Relaxed structures: SnO on ZrNCl

In the stack, the two sheets are strained by up to about 3% to share a cell.

The stack (Cl24N24O20Sn20Zr24), relaxed in r2SCAN+rVV10:
112
Lattice="7.3658 0 0 0 18.7642 0 0 0 26.4271" pbc="T T F"
Cl 1.841 1.048 7.027
Cl 5.524 1.048 7.027
Cl 0 4.174 7.027
Cl 3.683 4.174 7.027
Cl 1.841 7.301 7.025
Cl 5.524 7.301 7.025
Cl 0 10.429 7.027
Cl 3.683 10.429 7.027
Cl 1.841 13.556 7.027
Cl 5.524 13.556 7.027
Cl 0 16.683 7.025
Cl 3.683 16.683 7.025
Zr 0 0 8.817
Zr 3.683 0 8.817
Zr 1.841 3.127 8.819
Zr 5.524 3.127 8.819
Zr 0 6.254 8.818
Zr 3.683 6.254 8.818
Zr 1.841 9.381 8.817
Zr 5.524 9.381 8.817
Zr 0 12.51 8.819
Zr 3.683 12.51 8.819
Zr 1.841 15.636 8.818
Zr 5.524 15.636 8.818
N 0 2.095 9.264
N 3.683 2.095 9.264
N 1.841 5.224 9.263
N 5.524 5.224 9.263
N 0 8.35 9.262
N 3.683 8.35 9.262
N 1.842 11.476 9.264
N 5.524 11.476 9.264
N 0 14.606 9.262
N 3.683 14.606 9.262
N 1.842 17.733 9.262
N 5.524 17.733 9.262
N 1.841 3.116 10.971
N 5.524 3.116 10.971
N 0 6.243 10.971
N 3.683 6.243 10.971
N 1.841 9.369 10.971
N 5.524 9.369 10.971
N 0 12.499 10.969
N 3.683 12.499 10.969
N 1.841 15.625 10.968
N 5.524 15.625 10.968
N 0 18.753 10.97
N 3.683 18.753 10.971
Zr 0 2.085 11.416
Zr 3.683 2.085 11.416
Zr 1.841 5.212 11.415
Zr 5.524 5.212 11.415
Zr 0 8.34 11.415
Zr 3.683 8.34 11.415
Zr 1.842 11.468 11.414
Zr 5.525 11.468 11.414
Zr 0 14.595 11.413
Zr 3.683 14.595 11.413
Zr 1.842 17.721 11.413
Zr 5.524 17.721 11.413
Cl 1.843 1.036 13.211
Cl 5.526 1.036 13.211
Cl 3.682 4.165 13.208
Cl 7.365 4.165 13.208
Cl 1.843 7.294 13.213
Cl 5.526 7.294 13.213
Cl 3.681 10.426 13.201
Cl 7.364 10.426 13.201
Cl 1.844 13.553 13.207
Cl 5.527 13.553 13.207
Cl 3.68 16.671 13.195
Cl 7.363 16.671 13.195
Sn 0.31 2.047 17.047
Sn 3.993 2.047 17.047
Sn 0.31 5.801 17.047
Sn 3.993 5.801 17.047
Sn 0.308 13.304 17.049
Sn 3.991 13.304 17.049
Sn 0.311 9.548 17.053
Sn 3.994 9.548 17.053
Sn 0.312 17.061 17.055
Sn 3.995 17.061 17.055
O 0.311 0.171 18.228
O 3.994 0.171 18.228
O 0.311 3.923 18.222
O 3.994 3.923 18.222
O 0.311 7.675 18.227
O 3.993 7.675 18.227
O 0.311 11.427 18.224
O 3.994 11.427 18.224
O 0.311 15.182 18.225
O 3.994 15.182 18.225
O 2.152 2.045 18.263
O 5.835 2.045 18.263
O 2.152 5.8 18.263
O 5.835 5.8 18.263
O 2.152 9.552 18.268
O 5.835 9.552 18.268
O 2.152 13.305 18.263
O 5.835 13.305 18.263
O 2.152 17.057 18.269
O 5.835 17.057 18.269
Sn 2.151 0.171 19.441
Sn 5.833 0.171 19.441
Sn 2.152 3.923 19.437
Sn 5.835 3.923 19.437
Sn 2.151 7.675 19.441
Sn 5.834 7.675 19.441
Sn 2.15 11.429 19.439
Sn 5.833 11.429 19.439
Sn 2.15 15.181 19.44
Sn 5.833 15.181 19.44
